Relaxed surfaces of Tb5Ag2Sb (Fmmm)

Miller indices refer to the conventional cell with roughly a = 16.7 Å, b = 16.7 Å, c = 6.1 Å. A slab's termination, or an adsorbate's site, needn't be the most stable one. Unless it was free, the lattice is the bulk crystal's, which may come from another functional.

A (010) slab (8 Ag, 4 Sb and 20 Tb atoms, net moment 5.9 μB), relaxed in r2SCAN+rVV10 with the first 11 atoms held:
32
Lattice="6.0811 0 0 3.0405 8.5769 0 0 0 29.8427" pbc="T T F"
Tb 6.081 3.113 12.361
Tb 3.041 5.464 12.361
Tb 1.549 0 14.068
Tb 4.532 0 14.068
Sb 3.041 2.811 14.068
Sb 6.081 5.766 14.068
Tb 6.081 3.113 15.775
Tb 3.041 5.464 15.775
Ag 0 0 16.632
Tb 3.041 1.694 17.102
Tb 6.081 6.883 17.102
Tb 3.041 3.148 7.771
Tb 6.081 5.428 7.771
Ag 3.041 0 8.596
Tb 6.081 1.778 9.041
Tb 3.041 6.799 9.041
Ag 1.52 4.288 10.019
Ag 4.561 4.288 10.019
Tb 3.041 1.69 11.044
Tb 6.081 6.887 11.044
Ag 0 0 11.462
Ag 1.52 4.288 18.188
Ag 4.561 4.288 18.188
Tb 6.081 1.741 19.075
Tb 3.041 6.836 19.075
Ag 3.041 0 19.509
Tb 3.041 3.138 20.774
Tb 6.081 5.439 20.774
Tb 1.443 0 21.897
Tb 4.638 0 21.897
Sb 6.081 2.694 22.076
Sb 3.041 5.883 22.076

A (311) slab (12 Ag, 6 Sb and 30 Tb atoms, net moment 6.6 μB), relaxed in r2SCAN+rVV10 with the first 16 atoms held:
48
Lattice="8.6376 0 0 3.2109 12.1019 0 0 0 26.9887" pbc="T T F"
Tb 5.879 11.479 11.724
Tb 7.938 5.97 11.916
Tb 4.809 7.806 12.083
Tb 1.616 3.031 12.466
Ag 7.53 9.063 12.486
Ag 7.308 2.645 12.855
Tb 4.981 4.463 13.43
Sb 2.141 6.008 13.461
Sb 3.211 10.11 13.528
Tb 9.009 11.655 13.559
Ag 3.47 1.371 14.134
Tb 0.525 0.985 14.522
Ag 6.459 7.055 14.503
Tb 9.181 8.312 14.906
Tb 6.051 10.148 15.073
Tb 8.11 4.638 15.265
Tb 4.367 3.396 7.924
Tb 10.025 10.216 8.111
Tb 3.74 7.176 8.348
Tb 6.708 11.784 8.318
Ag 6.226 1.139 8.502
Ag 9.506 6.702 8.983
Tb 8.007 3.736 9.393
Tb 7.156 8.392 9.45
Sb 4.29 9.951 9.428
Sb 2.052 2.04 9.526
Ag 5.585 5.426 10.007
Tb 2.729 5.049 10.542
Ag 8.591 11.077 10.493
Tb 8.189 0.311 10.746
Tb 5.022 2.093 11.014
Tb 10.273 8.663 11.183
Tb 3.717 7.454 15.806
Tb 5.757 1.923 15.975
Tb 2.589 3.704 16.243
Tb 11.26 11.069 16.447
Ag 5.398 5.04 16.496
Ag 8.404 10.691 16.982
Sb 8.726 1.976 17.462
Tb 6.833 7.725 17.539
Tb 2.772 0.279 17.596
Sb 9.699 6.167 17.561
Ag 4.483 9.416 18.005
Ag 4.552 2.877 18.487
Tb 10.249 8.941 18.641
Tb 7.281 4.333 18.67
Tb 3.965 5.901 18.878
Tb 6.411 0.62 19.065

A (151) slab (16 Ag, 8 Sb and 40 Tb atoms, net moment 11.6 μB), relaxed in r2SCAN+rVV10 with the first 32 atoms held:
64
Lattice="9.0999 0 0 4.0203 16.4524 0 0 0 25.4791" pbc="T T F"
Ag 7.068 2.279 10.507
Ag 1.502 5.501 10.627
Tb 3.503 13.751 10.641
Tb 4.134 0.952 10.742
Tb 3.439 8 10.879
Tb 10.186 10.735 10.898
Sb 9.455 14.157 10.87
Tb 4.455 4.513 11.227
Tb 6.633 8.986 11.435
Tb 0.902 2.764 11.764
Tb 7.649 5.499 11.783
Sb 5.654 15.793 11.793
Tb 6.954 12.547 11.921
Ag 9.586 7.997 12.035
Tb 11.606 16.199 12.022
Ag 4.02 11.22 12.156
Ag 5.036 7.271 13.323
Ag 8.57 10.493 13.444
Tb 6.55 2.291 13.457
Tb 2.102 5.944 13.558
Sb 3.403 2.697 13.686
Tb 10.507 12.991 13.696
Tb 8.154 15.727 13.715
Tb 2.423 9.505 14.044
Tb 4.601 13.977 14.252
Sb 8.702 4.333 14.609
Tb 7.97 7.755 14.581
Tb 5.617 10.491 14.6
Tb 0.902 1.086 14.737
Tb 5.554 4.739 14.838
Ag 7.554 12.989 14.852
Ag 11.088 16.211 14.973
Ag 3.892 14.095 7.878
Ag 3.519 0.545 7.952
Sb 2.585 9.131 7.957
Tb 10.426 12.157 7.964
Tb 5.667 8.34 8.062
Tb 5.391 3.018 8.207
Tb 3.025 5.828 8.179
Tb 10.422 15.866 8.456
Tb 8.728 4.112 8.726
Tb 7.084 14.075 8.804
Sb 7.699 10.773 8.867
Tb 0.594 0.522 9.048
Tb 9.126 7.742 9.11
Ag 2.5 3.023 9.157
Ag 6.185 5.818 9.163
Tb 4.625 11.108 9.3
Tb 4.431 7.382 16.179
Ag 11.971 12.672 16.316
Ag 6.556 15.467 16.322
Tb 4.442 1.516 16.431
Tb 9.031 10.748 16.369
Sb 10.457 7.718 16.612
Tb 1.972 4.415 16.675
Tb 9.428 14.378 16.753
Tb 7.735 2.625 17.024
Tb 6.032 12.662 17.301
Tb 12.765 15.472 17.272
Tb 3.39 10.15 17.417
Ag 1.517 1.493 17.527
Tb 7.73 6.333 17.515
Sb 6.472 9.359 17.522
Ag 5.164 4.395 17.601

A (351) slab (20 Ag, 10 Sb and 50 Tb atoms, net moment 15.7 μB), relaxed in r2SCAN+rVV10 with the first 24 atoms held:
80
Lattice="12.5206 0 0 1.4452 13.184 0 0 0 26.9543" pbc="T T F"
Ag 10.306 3.218 11.452
Tb 6.93 4.176 11.601
Ag 1.83 5.769 11.561
Tb 2.531 12.377 11.574
Tb 11.434 0.807 12.826
Ag 12.136 7.415 12.839
Tb 7.036 9.008 12.799
Ag 3.66 9.966 12.948
Tb 9.251 6.126 13.115
Tb 3.743 4.191 13.293
Tb 9.618 11.991 13.435
Sb 1.926 1.618 13.456
Sb 6.165 1.673 13.499
Tb 12.438 4.483 13.52
Tb 5.793 12.284 13.662
Tb 12.805 10.348 13.84
Ag 5.875 6.508 14.006
Tb 9.177 2.484 14.128
Ag 9.921 9.06 14.116
Tb 2.5 7.467 14.155
Tb 7.004 4.097 15.381
Ag 7.705 10.705 15.393
Tb 2.606 12.298 15.353
Ag 10.306 0.073 15.502
Tb 9.632 6.978 7.822
Ag 8.453 0.801 7.856
Tb 3.107 2.533 7.95
Ag 12.288 3.801 8.226
Tb 1.958 10.613 8.175
Tb 7.06 12.755 8.185
Tb 5.903 5.495 8.295
Sb 4.135 8.298 8.315
Tb 10.529 11.066 8.326
Sb 12.293 8.359 8.377
Tb 2.065 6.038 8.576
Tb 9.124 3.662 8.806
Ag 6.176 2.502 8.93
Tb 7.181 9.06 8.934
Tb 11.514 0.742 8.973
Ag 3.638 13.177 8.995
Ag 4.003 4.202 10.214
Ag 8.132 6.623 10.298
Tb 4.867 10.68 10.281
Tb 11.499 5.756 10.351
Tb 8.207 0.873 10.711
Tb 1.088 2.874 10.665
Tb 1.547 8.767 10.947
Sb 7.843 11.49 10.911
Tb 4.313 1.225 10.956
Tb 10.222 8.994 11.046
Sb 12.05 11.579 10.958
Tb 4.782 7.066 11.231
Tb 4.754 9.409 15.724
Tb 11.834 7.48 15.908
Tb 3.777 2.066 15.998
Sb 10.006 4.896 15.997
Sb 1.692 4.985 16.043
Tb 7.989 7.707 16.007
Tb 12.404 2.418 16.243
Tb 7.002 0.416 16.29
Tb 10.557 10.718 16.603
Tb 4.669 5.795 16.674
Ag 1.404 9.851 16.657
Ag 5.533 12.273 16.74
Ag 1.914 0.789 18.024
Tb 9.097 2.548 17.981
Ag 5.898 3.298 17.959
Tb 2.354 7.415 18.02
Tb 12.932 12.813 18.149
Tb 7.47 10.436 18.378
Tb 11.527 5.408 18.628
Sb 9.764 8.115 18.577
Sb 5.4 8.176 18.639
Tb 3.632 10.979 18.659
Ag 9.768 12.673 18.728
Tb 2.476 3.72 18.77
Tb 7.577 5.862 18.779
Tb 4.984 0.758 19.004
Ag 12.158 2.489 19.098
Tb 12.424 9.497 19.132

A (131) slab (12 Ag, 6 Sb and 30 Tb atoms, net moment 6.4 μB), relaxed in r2SCAN+rVV10 with the first 19 atoms held:
48
Lattice="9.0999 0 0 -3.0478 11.8016 0 0 0 26.7692" pbc="T T F"
Tb 3.439 10.017 11.122
Tb -0.114 8.19 11.226
Tb 5.471 1.684 11.616
Tb -2.467 10.842 11.898
Tb 3.118 4.336 12.288
Tb -0.435 2.509 12.392
Ag 2.518 1.406 12.739
Tb 5.534 7.327 12.758
Sb 2.387 7.667 13.077
Ag 6.052 4.507 13.625
Tb -0.114 5.852 13.713
Tb 1.086 10.85 13.728
Ag 7.068 0.393 13.816
Sb -1.414 9.035 14.364
Ag 1.502 3.494 14.702
Tb 4.538 9.375 14.683
Tb 4.455 2.391 15.049
Tb 0.902 0.564 15.153
Tb 3.439 5.86 15.543
Tb 4.376 9.484 7.947
Tb -0.8 6.837 8.285
Tb 5.027 0.263 8.508
Tb -1.371 10.36 8.623
Ag 1.476 9.002 8.795
Tb 7.631 2.879 8.856
Sb 4.489 3.488 9.088
Ag 8.155 0.161 9.517
Tb 3.183 6.544 9.709
Tb 1.967 1.874 9.84
Ag 6.065 8.125 9.9
Sb 0.564 4.889 10.414
Tb 6.528 5.109 10.764
Ag 0.469 11.17 10.807
Tb 7.584 3.211 15.845
Tb 1.04 8.576 16.34
Tb 6.726 6.74 16.371
Ag 0.538 5.501 16.674
Tb 3.436 11.506 16.669
Sb 3.407 0.014 17.072
Ag 4.167 8.314 17.342
Tb 2.017 2.983 17.61
Tb -2.302 10.16 17.725
Ag 4.996 4.71 17.779
Sb 8.547 1.373 18.371
Tb 5.474 2.06 18.503
Ag -0.541 7.597 18.628
Tb 2.523 6.283 18.806
Tb -0.988 4.587 18.958

A (110) slab (8 Ag, 4 Sb and 20 Tb atoms, net moment 6.2 μB), relaxed in r2SCAN+rVV10 with the first 12 atoms held:
32
Lattice="6.0811 0 0 0 11.7867 0 0 0 26.2893" pbc="T T F"
Tb 3.041 8.351 11.096
Tb 0 3.314 11.249
Ag 3.041 1.759 12.069
Sb 0 9.741 12.131
Tb 3.041 4.697 12.716
Tb 0 6.64 12.709
Tb 0 0.848 13.573
Tb 3.041 10.692 13.581
Ag 0 3.787 14.22
Sb 3.041 7.591 14.158
Tb 3.041 2.232 15.04
Tb 0 8.982 15.193
Tb 0 4.989 7.863
Tb 3.041 6.857 7.869
Sb 0 2.027 8.328
Ag 3.041 9.755 8.609
Tb 3.041 3.276 9.119
Tb 0 8.474 9.152
Tb 1.459 0.039 10.242
Tb 4.622 0.039 10.242
Ag 1.528 5.831 10.219
Ag 4.553 5.831 10.219
Tb 1.582 5.507 16.047
Tb 4.499 5.507 16.047
Ag 1.513 11.501 16.071
Ag 4.568 11.501 16.071
Tb 3.041 8.858 17.137
Tb 0 2.27 17.17
Ag 0 7.577 17.681
Sb 3.041 3.518 17.961
Tb 3.041 0.556 18.426
Tb 0 10.475 18.42

A (331) slab (16 Ag, 8 Sb and 40 Tb atoms, net moment 13.1 μB), relaxed in r2SCAN+rVV10 with the first 24 atoms held:
64
Lattice="11.7867 0 0 5.5455 10.8542 0 0 0 28.2198" pbc="T T F"
Tb 12.635 1.827 11.914
Tb 14.018 5.177 12.329
Tb 5.546 6.997 12.258
Ag 11.439 7.021 12.274
Tb 13.896 8.783 12.347
Tb 6.64 1.358 12.64
Sb 9.741 1.045 13.126
Sb 7.591 4.699 13.07
Tb 10.692 4.386 13.556
Tb 8.982 7.815 13.849
Tb 3.314 0.567 13.867
Tb 5.546 9.601 13.938
Ag 11.439 9.577 13.922
Tb 4.697 3.917 14.282
Ag 3.787 7.288 14.666
Ag 13.545 3.566 14.826
Tb 12.635 6.937 15.21
Ag 5.893 1.278 15.57
Tb 11.787 1.253 15.554
Tb 8.351 3.039 15.643
Tb 14.018 10.287 15.625
Tb 6.64 6.468 15.936
Sb 9.741 6.155 16.422
Sb 7.591 9.809 16.366
Tb 10.283 4.766 7.958
Ag 7.403 4.347 8.619
Ag 9.386 8.216 8.584
Tb 5.643 1.657 8.739
Tb 6.425 7.314 8.77
Tb 2.16 0.111 9.032
Tb 2.23 3.909 9.024
Ag 11.606 2.059 9.061
Tb 12.328 7.374 9.374
Sb 3.535 6.824 9.822
Sb 13.149 10.513 9.851
Tb 16.211 10.025 10.133
Tb 8.988 2.589 10.492
Ag 11.515 4.552 10.597
Tb 5.439 4.312 10.743
Tb 8.927 6.276 10.714
Tb 10.253 9.726 11.048
Ag 3.77 1.968 11.118
Ag 7.283 9.287 11.447
Tb 10.693 9.482 16.879
Tb 3.353 2.045 17.066
Ag 5.837 3.867 17.23
Tb 11.739 3.897 17.242
Tb 3.275 5.649 17.192
Tb 4.739 8.956 17.514
Ag 9.941 1.537 17.882
Ag 13.511 8.638 18.137
Tb 6.937 1.255 18.382
Tb 8.395 4.532 18.836
Ag 5.808 6.363 18.96
Tb 11.574 6.483 18.958
Tb 8.299 8.25 19.031
Tb 1.035 0.984 19.265
Sb 4.075 0.407 19.663
Sb 13.637 4.115 19.721
Tb 4.81 3.58 19.972
Tb 14.974 10.657 20.121
Ag 5.618 8.962 20.307
Tb 14.921 7.061 20.368
Tb 11.838 9.375 20.49

A (531) slab (16 Ag, 8 Sb and 40 Tb atoms, net moment 12.9 μB), relaxed in r2SCAN+rVV10 with the first 32 atoms held:
64
Lattice="12.1888 0 0 -0.8118 13.2381 0 0 0 24.662" pbc="T T F"
Tb 7.958 5.653 10.303
Tb 1.116 0.753 10.384
Ag 0.732 7.387 10.371
Sb 4.551 4.894 10.552
Tb 10.176 2.827 10.844
Tb 10.234 8.712 10.787
Tb 4.814 10.798 10.876
Ag 3.976 0.075 10.961
Ag 7.401 13.163 11.088
Tb 6.563 2.441 11.173
Tb 1.201 10.411 11.205
Tb 1.143 4.526 11.261
Sb 6.826 8.344 11.496
Ag 10.645 5.851 11.678
Tb 3.419 7.585 11.745
Tb 10.261 12.485 11.665
Tb 3.408 2.58 12.917
Ag 8.37 4.315 12.984
Tb 7.942 10.919 12.997
Sb 0 1.821 13.166
Tb 5.683 5.639 13.401
Tb 0.263 7.725 13.489
Tb 4.814 12.993 13.457
Ag 10.802 10.24 13.574
Ag 2.85 10.091 13.701
Tb 8.839 7.338 13.818
Tb 1.201 12.606 13.786
Tb 8.781 1.454 13.875
Sb 2.275 5.272 14.11
Ag 6.094 2.778 14.291
Tb 5.71 9.412 14.278
Tb 11.057 4.513 14.359
Tb 5.978 4.336 7.82
Tb -0.05 8.657 7.87
Sb 8.975 7.764 7.994
Ag 5.08 10.631 7.97
Tb 10.466 0.75 8.285
Tb 2.532 5.905 8.34
Tb 2.305 11.869 8.251
Tb 6.695 0.261 8.539
Tb 10.983 5.388 8.542
Ag 8.316 2.891 8.718
Ag 0.606 3.062 8.678
Tb 5.733 7.756 8.653
Sb 11.31 11.398 8.848
Tb 3.595 2.323 8.978
Ag 2.901 8.972 8.984
Tb 8.117 10.647 9.001
Ag 3.925 1.194 15.678
Tb 3.231 7.843 15.684
Tb 10.086 12.757 15.661
Sb 6.893 12.006 15.814
Ag 10.699 7.275 15.944
Tb 1.093 2.409 16.009
Ag 6.22 7.103 15.984
Tb 8.032 4.778 16.12
Tb 0.131 9.905 16.123
Tb 4.294 4.261 16.322
Tb 8.549 9.416 16.377
Tb 3.71 11.535 16.411
Sb 10.04 2.402 16.668
Ag 0.934 12.772 16.692
Tb 6.876 1.508 16.792
Tb 0.848 5.83 16.842

A (511) slab (16 Ag, 8 Sb and 40 Tb atoms, net moment 11.8 μB), relaxed in r2SCAN+rVV10 with the first 30 atoms held:
64
Lattice="8.6376 0 0 -3.2861 16.6146 0 0 0 26.0716" pbc="T T F"
Ag 6.459 7.089 10.832
Tb 4.827 15.419 10.818
Tb 5.798 1.789 10.997
Tb -0.527 4.559 10.984
Tb 0.371 11.78 11.033
Ag 1.881 14.95 11.101
Tb 0.543 8.21 11.529
Tb 2.668 3.53 11.605
Ag -1.957 13.404 12.033
Tb 3.738 7.181 12.149
Tb 6.051 9.95 12.136
Tb -0.446 16.575 12.1
Ag 5.389 4.651 12.301
Tb 3.736 12.935 12.315
Sb 0 1.451 12.505
Sb 1.07 5.414 13.567
Ag 4.319 2.214 13.77
Tb 2.686 10.545 13.756
Tb 0.371 13.529 13.936
Tb 2.684 16.299 13.923
Tb 6.868 6.905 13.972
Ag -0.259 10.075 14.039
Tb 7.04 3.335 14.467
Tb -2.759 15.27 14.543
Ag 4.54 8.529 14.971
Tb 6.051 11.7 15.038
Tb 1.598 2.306 15.087
Tb 3.91 5.076 15.074
Ag -0.038 16.391 15.24
Tb 1.595 8.06 15.254
Sb 5.207 14.926 7.75
Tb 1.694 3.854 7.828
Tb 5.987 0.213 8.107
Ag -0.073 12.011 8.145
Tb 1.534 9.457 8.209
Tb -0.736 6.613 8.29
Ag 7.41 3.253 8.406
Tb 2.662 13.195 8.654
Tb 4.765 8.385 8.763
Tb -0.464 14.972 9.034
Ag 3.451 1.744 9.171
Tb 4.973 4.753 9.195
Tb 0.569 1.154 9.329
Ag -1.159 9.559 9.337
Tb 5.752 12.121 9.258
Sb 2.182 6.364 9.497
Sb 3.215 10.322 10.627
Sb 3.207 13.157 15.444
Sb 7.526 0.501 16.574
Tb 0.501 5.711 16.743
Ag -1.057 13.921 16.735
Tb 0.669 11.358 16.813
Tb 4.735 2.112 16.876
Ag 6.257 5.121 16.9
Tb 6.886 8.508 17.038
Tb 1.656 15.094 17.308
Tb 3.76 10.285 17.417
Ag 2.298 3.612 17.666
Tb 1.807 0.252 17.782
Ag -2.143 11.468 17.927
Tb 4.888 14.023 17.863
Tb 3.721 6.652 17.965
Tb 8.014 3.011 18.244
Sb 1.215 8.554 18.322
